Relaxed structures: BaTiO3/Ba0.5Sr0.5Hf0.25Ti0.75O3 on SrTiO3(001)

Each layer is strained to the substrate's lattice, and an alloy is one ordered cell. In a superlattice, the layers' middles were held while the interfaces relaxed.

A superlattice of the two layers (Ba18Hf3O72Sr6Ti21), relaxed in r2SCAN:
120
Lattice="5.524 0 0 0 5.524 0 0.0001 0.0001 48.7908" pbc="T T T"
Hf 5.523 0.001 0
O 3.989 1.322 0.045
O 1.534 4.202 0.046
O 1.297 1.55 0.122
O 4.226 3.975 0.122
Ti 2.761 2.763 0.171
Ba 2.761 0.001 2.113
O 5.523 0.003 2.148
O 2.761 2.763 2.102
Sr 5.523 2.761 2.139
O 1.385 1.386 4.105
O 4.184 1.431 4.1
Ti 2.76 2.761 4.142
O 1.339 4.095 4.098
O 4.139 4.141 4.104
Ti 5.522 5.523 4.074
Ba 2.761 0 6.066
O 2.762 2.762 6.094
Sr 5.523 2.762 6.055
O 0 5.523 6.063
Hf 0 0 8.141
O 3.938 1.262 8.141
O 1.224 1.622 8.141
Ti 2.762 2.762 8.141
O 4.3 3.903 8.141
O 1.586 4.262 8.141
O 0 0 10.236
Ba 2.762 0 10.231
Sr 0 2.762 10.244
O 2.762 2.762 10.207
Ti 0 0 12.212
O 1.385 1.375 12.212
O 4.193 1.429 12.212
Ti 2.762 2.762 12.212
O 1.332 4.095 12.212
O 4.139 4.149 12.212
O 0 0 14.188
Ba 2.762 0 14.193
Sr 0 2.762 14.179
O 2.762 2.762 14.217
Ti 2.762 2.762 16.225
Hf 0 0 16.314
O 3.933 1.264 16.276
O 1.227 1.625 16.274
O 4.297 3.899 16.274
O 1.591 4.26 16.276
O 0 0 18.372
Ba 2.762 0 18.385
Sr 0 2.762 18.41
O 2.762 2.762 18.364
Ti 2.762 2.762 20.273
Ti 0 0 20.434
O 1.378 1.393 20.36
O 4.175 1.422 20.364
O 1.35 4.102 20.364
O 4.146 4.132 20.36
O 0 0 22.331
Ba 2.762 0 22.37
Sr 0 2.762 22.372
O 2.762 2.762 22.396
Ti 2.762 2.762 24.272
O 1.371 1.394 24.356
O 4.151 1.392 24.357
O 1.374 4.132 24.357
O 4.153 4.13 24.356
Ti 0 0 24.456
O 0 0 26.355
Ba 2.762 0 26.423
Ba 0 2.762 26.42
O 2.762 2.762 26.497
Ti 2.762 2.762 28.404
Ti 0 0 28.543
O 1.374 1.373 28.465
O 4.15 1.374 28.465
O 1.374 4.151 28.465
O 4.15 4.151 28.465
O 0 0 30.483
Ba 2.762 0 30.509
Ba 0 2.762 30.509
O 2.762 2.762 30.546
Ti 0 0 32.543
O 1.381 1.381 32.543
O 4.143 1.381 32.543
Ti 2.762 2.762 32.543
O 1.381 4.143 32.543
O 4.143 4.143 32.543
O 0 0 34.574
Ba 2.762 0 34.574
Ba 0 2.762 34.574
O 2.762 2.762 34.574
Ti 0 0 36.605
O 1.381 1.381 36.605
O 4.143 1.381 36.605
Ti 2.762 2.762 36.605
O 1.381 4.143 36.605
O 4.143 4.143 36.605
O 0 0 38.636
Ba 2.762 0 38.636
Ba 0 2.762 38.636
O 2.762 2.762 38.636
Ti 0 0 40.603
O 1.372 1.373 40.656
O 4.15 1.373 40.655
Ti 2.762 2.762 40.701
O 1.373 4.151 40.656
O 4.151 4.151 40.656
O 2.762 2.762 42.624
Ba 2.762 0 42.675
O 5.523 0 42.719
Ba 0 2.762 42.676
Ti 5.523 0 44.632
O 1.387 1.376 44.713
O 4.148 1.388 44.709
O 1.375 4.138 44.709
O 4.137 4.15 44.713
Ti 2.761 2.762 44.799
O 0 0 46.74
Ba 2.761 0.001 46.709
O 2.761 2.762 46.695
Ba 5.523 2.762 46.725
